Relaxed structures: amorphous As35Sb20Ge15Te30

A learned potential made each cell by melting and quenching, and DFT then relaxed it at 0 K.

A cell of the glass, with its volume free (As34Ge15Sb20Te30), relaxed in r2SCAN+rVV10:
99
Lattice="14.5747 0 0 0 14.5747 0 0 0 14.5747" pbc="T T T"
Te 1.019 10.299 0.208
Te 5.773 9.463 0.507
As 8.603 2.267 0.734
Te 13.399 2.698 0.734
As 10.33 7.156 0.719
Te 11.297 14.166 0.907
As 6.191 2.446 1.01
Te 2.092 14.442 0.962
As 9.411 10.333 1.335
As 14.158 6.611 1.357
As 5.777 4.856 1.527
As 7.148 13.416 1.623
As 1.418 8.244 1.809
Te 12.003 10.109 1.944
Ge 9.451 12.716 2.029
Ge 14.487 0.857 2.106
Sb 4.092 11.151 2.123
As 13.253 13.303 2.437
As 7.833 5.748 2.61
Ge 8.969 3.561 2.762
Sb 12 7.293 2.822
Ge 6.484 0.88 2.91
Sb 3.096 2.476 3.241
Te 0.443 5.022 3.272
Te 11.398 4.075 3.534
As 6.669 9.364 3.583
Sb 6.267 12.072 3.796
As 4.331 0.157 3.912
Te 0.637 9.207 4.133
As 4.26 9.203 4.086
As 0.795 1.554 4.297
Te 8.213 1.845 4.573
Te 9.804 12.506 4.607
Sb 12.033 14.209 4.675
As 3.814 6.27 4.885
Te 1.358 13.621 4.891
Ge 1.382 6.814 4.983
Sb 7.279 5.906 5.22
As 7.872 8.542 5.581
Te 3.225 3.832 5.762
Sb 9.947 4.825 5.966
As 4.365 10.679 6.093
As 13.22 12.333 6.159
Te 11.396 7.175 6.348
Te 4.86 0.418 6.448
As 2.104 10.176 7.044
Ge 10.514 1.006 7.087
Ge 4.297 7.147 7.153
Sb 11.269 10.846 7.3
Ge 2.365 14.408 7.323
As 12.152 2.959 7.357
Te 0.544 6.6 7.453
Sb 6.074 9.1 7.486
Te 14.488 1.581 7.858
Te 8.258 2.226 8.133
Ge 13.439 13.77 8.109
Te 7.679 12.84 8.187
As 2.419 8.117 8.421
Te 5.006 5.089 8.619
As 8.748 5.928 8.688
As 2.255 12.055 8.684
As 10.769 7.341 8.9
Te 13.196 9.914 9.196
As 11.403 14.504 9.181
Ge 14.477 12.139 9.615
Sb 10.072 12.209 9.57
As 11.75 3.515 9.712
Te 4.578 1.03 9.94
Ge 9.346 3.867 9.87
Ge 12.634 5.878 10.029
Sb 7.326 0.287 10.151
Sb 6.679 6.772 10.224
As 4.141 11.965 10.335
Te 1.676 3.753 10.648
As 4.185 9.574 11.032
Ge 12.456 1.386 11.071
As 1.551 14.417 11.341
Sb 3.549 5.722 11.506
Te 0.542 7.715 11.541
As 8.311 2.868 11.864
As 6.03 4.727 11.954
Te 10.838 6.438 11.96
Te 13.987 12.986 12.04
Te 8.288 8.957 12.068
As 2.797 12.534 12.305
Te 10.159 1.051 12.425
Te 6.992 12.665 12.436
Ge 6.047 10.218 12.565
Sb 4.722 1.69 12.736
Sb 0.215 5.144 12.754
Sb 2.701 8.655 13.141
Sb 1.833 1.695 13.294
Sb 10.09 10.782 13.337
Sb 12.056 8.657 13.833
Ge 8.769 4.214 13.853
Sb 4.727 13.595 13.864
As 6.855 5.815 14.052
As 11.07 5.055 14.161
Te 2.594 5.191 14.256

A cell of the glass, with its volume free (As36Ge15Sb20Te30), relaxed in r2SCAN+rVV10:
101
Lattice="14.5252 0 0 0 14.5252 0 0 0 14.5252" pbc="T T T"
Te 9.796 4.249 0.037
As 7.646 2.571 0.087
Sb 2.594 13.969 0.132
Sb 13.502 5.982 0.518
Sb 4.796 8.524 0.7
Sb 0.44 1.203 1.074
Te 5.018 1.367 1.391
Te 10.426 14.488 1.352
As 0.849 10.608 1.485
As 2.748 7.005 1.671
Te 11.683 7.831 1.787
As 2.541 12.231 2.225
Te 1.987 3.252 2.35
Sb 4.916 10.892 2.41
Te 9.475 10.882 2.378
Sb 12.463 10.908 2.404
As 8.109 3.127 2.456
Te 12.26 3.057 2.462
Ge 1.681 8.781 2.942
As 5.721 3.373 3.033
Sb 14.331 4.881 3.126
Ge 8.746 0.859 3.159
Te 7.279 7.336 3.18
As 7.115 13.512 3.199
Te 13.519 13.58 3.258
As 4.943 0.015 3.746
Ge 8.64 9.294 4.251
Sb 9.331 5.73 4.364
Te 3.734 9.292 4.525
Te 14.402 8.031 4.667
As 5.994 1.906 5.004
Sb 12.616 1.866 5.019
As 13.114 10.296 4.967
As 0.409 12.002 4.957
Ge 10.111 0.885 5.196
As 10.328 12.963 5.379
Ge 7.896 12.97 5.462
Te 3.569 5.183 5.564
Te 1.92 1.419 5.677
Te 10.379 7.999 5.717
Te 12.429 4.589 5.954
Te 7.063 10.547 5.954
Ge 4.088 2.747 6.325
Te 7.694 4.844 6.5
Ge 2.248 10.506 6.553
Te 3.964 12.562 6.71
As 14.152 13.252 6.96
As 9 1.708 7.214
As 1.599 5.84 7.185
Sb 6.32 7.229 7.22
As 7.216 14.47 7.358
Ge 1.934 14.007 7.484
Sb 0.036 3.713 7.698
Ge 10.473 12.969 7.824
As 11.611 10.791 8.014
Sb 11.36 0.907 8.437
Te 13.429 7.751 8.582
As 4.606 2.13 8.672
Te 3.184 9.115 8.697
Te 10.77 4.664 8.751
As 13.849 11.576 8.755
Te 8.172 12.737 9.073
As 6.322 3.822 9.198
As 5.13 5.954 9.244
Sb 8.242 8.468 9.164
Ge 2.717 5.325 9.326
As 2.522 2.905 9.669
Sb 13.519 5.248 9.957
Ge 1.054 8.324 10.021
Te 2.435 13.727 10.088
As 10.816 10.114 10.213
As 12.826 13.315 10.151
As 6.214 9.813 10.384
As 9.488 3.492 10.721
As 10.094 1.09 10.755
As 1.634 6.306 11.207
As 13.859 2.057 11.265
Ge 0.188 14.257 11.318
As 8.229 6.865 11.434
Sb 5.54 7.411 11.514
As 0.53 10.265 11.503
Te 5.966 0.908 11.68
Ge 12.712 9.673 11.718
Sb 10.609 12.357 11.686
Sb 6.68 3.619 11.901
Sb 3.246 2.021 12.188
Te 12.065 7.209 12.261
As 11.199 3.9 12.43
Sb 7.924 10.629 12.372
As 11.828 1.473 12.52
Te 3.675 10.089 13.158
Te 0.513 3.15 13.347
Te 4.23 4.377 13.336
As 8.232 8.237 13.549
Te 0.042 13.096 13.646
As 11.775 10.885 13.667
Sb 8.531 0.059 13.766
Ge 1.252 9.427 13.78
Ge 10.667 8.656 13.965
Te 6.55 12.387 14.145
As 1.337 6.992 14.211

A cell of the glass, with its volume free (As34Ge15Sb20Te30), relaxed in r2SCAN+rVV10:
99
Lattice="14.3181 0 0 0 14.3181 0 0 0 14.3181" pbc="T T T"
As 4.222 4.588 0.098
Te 1.607 7.672 0.156
As 13.445 12.976 0.15
As 0.822 0.414 0.41
As 10.509 5.681 0.88
Sb 11.829 9.862 1.041
As 3.904 2.322 1.162
Ge 14.108 6.237 1.337
Te 7.272 12.179 1.462
As 6.292 1.736 1.777
Ge 12.856 3.049 2.065
Sb 2.627 13.092 2.123
Te 10.234 14.2 2.119
Te 13.949 11.323 2.163
As 0.752 4.154 2.263
Ge 4.562 5.52 2.35
Sb 7.073 8.34 2.271
Ge 5.333 13.797 2.284
As 7.052 5.639 2.486
Te 12.559 7.757 2.817
Te 3.188 7.677 2.869
As 11.32 4.713 3.022
As 12.508 0.857 3.19
As 3.723 3.647 3.715
Te 9.383 9.073 3.733
As 9.554 3.14 3.786
Te 3.766 11.02 3.866
As 6.864 1.797 4.197
Te 1.833 0.642 4.261
Sb 7.672 11.442 4.462
Ge 9.938 12.878 4.451
Sb 1.484 4.841 4.709
As 5.863 13.887 4.728
Ge 6.993 5.447 4.946
As 11.621 11.13 5.033
As 11.394 2.069 5.061
As 5.485 3.467 5.419
As 3.874 6.98 5.381
Te 0.438 9.21 5.442
As 13.304 12.903 5.512
As 9.222 4.708 5.743
Sb 6.331 7.935 5.796
Ge 0.308 2.535 5.912
Ge 2.834 12.018 6.084
As 10.046 0.331 6.198
Sb 3.759 0.173 6.283
Te 13.029 5.321 6.518
Ge 2.636 8.609 6.687
As 0.511 11.456 6.843
Sb 9.5 8.399 7.423
As 10.811 10.733 7.406
Te 8.321 11.618 7.443
As 4.067 10.451 7.518
As 11.908 13.6 7.455
As 2.136 3.102 7.612
Te 7.992 3.304 7.628
Sb 4.396 5.363 8.013
As 13.223 1.227 8.232
Ge 0.613 4.924 8.246
As 0.952 14.187 8.396
Sb 11.44 6.575 8.627
Te 6.1 7.605 8.576
Te 2.178 7.05 8.857
Te 5.964 0.023 8.975
Te 13.416 8.465 9.184
Te 10.065 2.568 9.362
As 2.272 1.576 9.591
Te 2.828 10.955 9.756
Sb 14.092 12.45 10.182
Te 9.423 8.563 10.374
Sb 8.367 13.339 10.504
Te 4.165 4.125 10.574
Te 13.904 4.683 10.604
As 7.961 5.657 10.602
Sb 11.609 10.436 10.686
Ge 4.531 12.929 10.744
Sb 12.678 0.6 10.936
Te 6.562 11.13 10.924
Ge 0.464 2.269 11.201
Sb 6.785 3.274 11.291
Sb 10.342 4.717 11.271
Te 4.908 7.734 12.204
Sb 2.344 14.001 12.596
Sb 2.212 5.437 12.653
Te 8.365 0.692 12.81
Ge 7.123 6.461 12.784
Te 13.241 9.153 12.791
Ge 0.217 11.53 12.767
Te 10.041 11.814 12.818
Te 4.725 0.957 13.218
Ge 10.948 14.289 13.404
As 1.083 2.937 13.524
Sb 6.058 10.05 13.567
Te 2.758 11.294 13.57
As 12.585 5.545 13.838
As 12.923 3.068 13.905
Te 9.561 3.526 13.891
As 6.663 4.264 13.862
Sb 8.479 8.465 14.008

A cell of the glass, with its volume free (As36Ge15Sb20Te30), relaxed in r2SCAN+rVV10:
101
Lattice="14.5339 0 0 0 14.5339 0 0 0 14.5339" pbc="T T T"
Te 4.939 0.642 0.09
As 9.956 10.058 0.107
As 2.134 10.384 0.054
Te 13.02 8.241 0.429
Sb 7.682 11.401 0.395
As 8.772 13.839 0.511
Te 12.151 0.806 0.551
Ge 3.584 8.459 0.698
As 8.327 2.917 1.006
As 5.186 4.439 1.125
As 0.209 9.911 1.511
Ge 13.771 12.236 1.456
Te 14.475 5.558 1.888
Te 10.134 6.069 1.86
Sb 0.438 2.706 2.215
As 6.178 6.412 2.293
Sb 10.902 8.929 2.338
Te 4.182 11.514 2.404
As 6.392 2.743 2.561
Te 9.3 0.256 2.808
As 4.064 7.537 2.99
Te 3.022 2.896 3.279
Te 11.618 2.792 3.395
Te 12.077 11.682 3.497
Ge 1.771 11.55 3.647
Sb 12.216 5.524 3.742
Ge 5.298 9.564 3.696
Te 8.016 9.191 3.769
Ge 6.749 4.719 4.014
Sb 1.093 8.818 4.151
As 0.088 0.28 4.671
As 8.761 11.495 4.844
Te 5.969 14.196 4.849
Te 9.077 5.065 5.203
Ge 2.118 1.534 5.333
Ge 12.715 1.636 5.509
Sb 13.442 10.181 5.506
Te 11.263 8.326 5.855
Ge 3.615 14.189 5.943
As 14.439 4.602 5.988
As 2.374 12.061 6.016
As 5.52 4.107 6.065
Ge 6.637 11.973 6.064
Te 10.78 14.478 6.074
Te 4.963 9.966 6.241
As 0.228 13.188 6.546
Ge 10.054 10.523 6.778
Sb 7.898 3.099 6.933
Te 1.826 8.123 6.912
Sb 2.091 3.521 7.119
As 5.405 6.351 7.096
As 12.761 3.308 7.264
Ge 14.179 6.65 7.52
Sb 7.98 6.983 7.629
As 11.93 11.452 8.243
As 11.929 13.965 8.332
As 3.756 14.137 8.387
Ge 1.256 14.48 8.424
As 6.703 12.222 8.512
As 7.886 14.379 8.534
As 8.426 10.487 8.703
Sb 0.225 2.415 9.043
As 8.531 4.737 8.982
As 4.585 1.834 9.064
As 4.67 5.318 9.218
Te 12.06 8.257 9.367
Te 1.441 10.549 9.449
As 5.093 9.272 9.727
Te 0.876 5.568 9.774
As 10.223 11.449 10.075
Sb 9.953 14.14 10.2
Sb 11.56 5.337 10.256
Sb 7.554 8.353 10.252
As 3.698 7.341 10.372
Sb 6.286 0.348 10.62
As 6.748 5.365 10.568
Te 0.789 13.045 10.583
Te 2.915 2.207 11.059
Te 11.84 2.583 11.5
Sb 13.685 6.749 11.628
Sb 10.665 9.22 11.659
As 8.002 2.012 11.819
Sb 1.578 9.117 12.056
Te 4.307 10.344 12.066
Te 12.906 10.971 12.111
As 6.157 3.588 12.227
Te 7.602 11.986 12.222
Sb 3.433 14.131 12.327
Te 9.94 6.071 12.446
As 4.735 6.557 12.538
Sb 13.987 0.731 12.877
As 10.721 13.731 13.54
As 5.574 8.615 13.658
Te 0.905 2.956 13.888
Ge 13.564 4.936 13.899
Te 2.461 6.425 13.902
Sb 11.08 3.773 13.981
Ge 7.411 1.151 14.065
As 7.168 4.735 14.184
Ge 11.825 11.692 14.419
Te 1.476 13.768 14.402

A cell of the glass, with its volume free (As34Ge15Sb20Te30), relaxed in r2SCAN+rVV10:
99
Lattice="14.4366 0 0 0 14.4366 0 0 0 14.4366" pbc="T T T"
Te 13.661 9.342 0.073
As 12.775 1.62 0.22
Sb 3.953 3.113 0.27
Sb 10.268 8.4 0.279
Te 9.012 1.075 0.622
As 1.622 4.445 0.562
Te 3.669 9.266 0.554
As 6.572 14.414 0.858
As 0.529 11.461 0.987
Te 7.627 7.62 1.09
Te 3.334 13.41 1.364
Te 7.203 11.938 1.589
As 12.154 13.094 1.711
As 13.546 0.622 2.367
As 11.287 3.533 2.395
Sb 4.567 6.736 2.599
As 10.087 14.251 2.649
As 7.585 3.83 2.699
Sb 1.565 7.079 2.83
Sb 4.55 11.321 2.894
Te 12.843 7.331 3.023
As 9.606 5.191 3.145
Te 1.041 4.025 3.165
Te 1.367 10.201 3.165
Ge 6.231 0.62 3.279
Te 10.18 10.287 3.328
Te 4.043 2.024 3.607
Ge 12.953 4.803 3.707
As 11.596 1.472 3.778
As 6.02 5.071 4.191
Sb 7.69 9.186 4.304
As 7.812 2.08 4.444
Te 4.28 8.446 4.807
Sb 13.768 12.35 4.838
Ge 11.717 8.87 4.868
Te 5.83 13.031 4.851
Te 1.072 1.276 5.541
As 7.195 6.723 5.536
As 1.808 7.639 5.46
Ge 5.618 2.96 5.668
Sb 9.387 5.208 5.864
As 13.567 9.976 6.042
Sb 1.883 13.055 6.019
Te 12.598 4.358 6.211
As 10.306 13.735 6.233
Ge 10.227 7.709 6.484
Te 2.531 5.403 6.635
As 8.383 9.327 6.882
As 12.619 13.366 7.028
Te 4.471 10.913 7.244
Sb 13.656 1.393 7.636
Ge 13.786 6.603 7.577
Sb 9.575 11.581 7.782
As 10.216 1.01 8.039
Te 3.279 1.538 8.332
Sb 12.313 10.747 8.308
Sb 6.716 13.725 8.275
As 1.182 12.695 8.622
As 7.92 1.593 8.737
Te 11.539 7.872 8.739
Ge 2.71 6.913 8.794
Te 1.072 8.903 8.839
As 5.625 5.246 9.016
Sb 6.141 9.512 9.077
Ge 3.541 12.295 9.293
As 1.081 0.541 9.48
Te 9.774 4.545 9.517
Te 13.896 4.803 9.774
As 4.782 7.344 9.949
As 11.095 14.014 9.88
As 4.725 14.407 9.895
Ge 7.787 12.098 10.248
Ge 1.925 5.381 10.508
Ge 7.528 5.386 10.541
Sb 4.07 3.727 10.86
Te 12.199 1.633 11.113
As 8.067 1.313 11.179
Te 8.238 7.85 11.173
Sb 4.453 10.641 11.231
Ge 1.535 9.566 11.419
As 9.298 13.69 11.457
Ge 9.975 2.932 11.574
Ge 13.301 6.825 11.684
Sb 13.293 10.362 11.874
As 6.054 12.56 12.15
As 10.387 6.913 12.447
Te 1.542 7.021 12.549
Te 14.237 12.947 12.563
Te 6.974 4.153 12.842
Te 2.755 1.232 12.913
As 4.606 5.282 13.081
Sb 0.324 2.818 13.253
Sb 5.943 8.46 13.347
Te 9.775 10.78 13.266
Ge 7.146 10.897 13.557
As 12.034 13.905 13.743
Sb 9.995 4.633 13.798
Te 12.814 5.336 13.928
As 2.632 11.52 14.061

A cell of the glass, with its volume free (As36Ge15Sb20Te30), relaxed in r2SCAN+rVV10:
101
Lattice="14.5949 0 0 0 14.5949 0 0 0 14.5949" pbc="T T T"
As 9.594 1.837 0.039
As 9.731 12.414 0.736
Sb 11.587 5.403 0.939
As 12.512 7.88 1.391
As 1.835 11.06 1.444
Sb 6.868 5.209 1.455
As 7.412 12.291 1.542
Sb 13.463 12.911 1.535
Ge 0.426 8.065 1.578
As 4.08 13.638 1.606
As 6.417 14.556 1.647
Te 13.381 2.452 1.719
Ge 11.072 1.281 1.883
As 4.267 11.125 1.89
As 1.839 6.034 1.964
As 5.536 7.551 2.024
Te 9.308 6.487 2.395
As 11.037 13.499 2.538
Te 2.437 1.972 2.629
Ge 0.131 0.651 3.099
Sb 11.242 9.37 3.334
As 0.975 9.71 3.357
Ge 13.434 10.995 3.422
As 3.569 7.183 3.451
Te 9.658 2.376 3.799
Te 6.186 3.736 3.773
As 7.942 12.449 3.969
Te 0.351 5.443 4.064
As 4.102 13.785 4.142
Te 6.9 8.232 4.213
As 6.521 14.448 4.173
As 3.994 11.322 4.344
Ge 2.224 3.706 4.583
Ge 4.233 5.164 4.713
Ge 6.358 10.728 4.749
As 11.797 3.403 4.771
As 12.479 7.857 5.208
Ge 11.271 5.73 5.538
Ge 14.507 1.08 5.642
Te 1.132 13.244 5.774
Sb 13.282 11.876 5.992
As 11.466 13.904 5.99
Sb 9.81 10.485 6.123
Te 8.813 5.912 6.435
Te 1.642 2.638 6.87
Te 8.164 1.137 7.054
Te 5.096 5.63 7.137
Ge 11.485 2.81 7.151
Sb 5.458 2.038 7.256
As 11.636 8.92 7.288
Te 7 10.218 7.282
Te 3.984 9.921 7.397
Te 4.725 13.896 7.442
As 12.841 0.736 7.492
Te 12.897 5.067 7.721
Te 1.377 7.14 7.912
Te 10.372 12.535 7.957
Ge 3.893 7.494 8.634
Sb 9.754 7.529 8.588
Sb 1.974 13.79 8.629
Sb 9.315 3.72 8.656
Sb 0.368 9.978 8.705
Ge 2.781 11.248 9.399
Sb 7.643 14.159 9.473
As 11.186 5.521 9.636
Te 13.844 12.632 9.803
As 10.171 0.475 10.069
Sb 5.626 1.559 10.138
Te 2.164 3.602 10.328
Ge 4.85 12.292 10.669
Te 13.844 1.92 10.865
Sb 0.78 6.615 10.87
As 14.365 9.151 11.138
As 9.663 2.548 11.198
Sb 4.512 4.945 11.21
Sb 6.263 9.108 11.17
Te 7.523 6.592 11.357
As 3.324 7.396 11.422
Te 3.163 14.306 11.423
As 1.828 10.375 11.779
As 11.036 13.614 11.845
Te 11.762 7.61 11.999
Te 8.613 10.539 12.002
Sb 0.723 12.78 12.226
Sb 7.198 2.568 12.408
As 12.678 0.617 12.802
Te 7.028 14.304 12.765
Sb 1.265 3.022 12.941
As 11.338 2.655 13.084
As 10.318 5.745 13.163
Te 4.353 11.522 13.209
Te 14.567 5.44 13.621
Ge 9.488 14.192 13.654
Te 4.222 3.939 13.813
As 5.574 9.267 13.758
Te 12.881 11.267 13.774
As 8.309 6.985 13.877
Sb 3.508 7.53 14.115
Ge 11.451 9.128 14.08
As 1.504 9.301 14.301
As 8.935 9.391 14.354
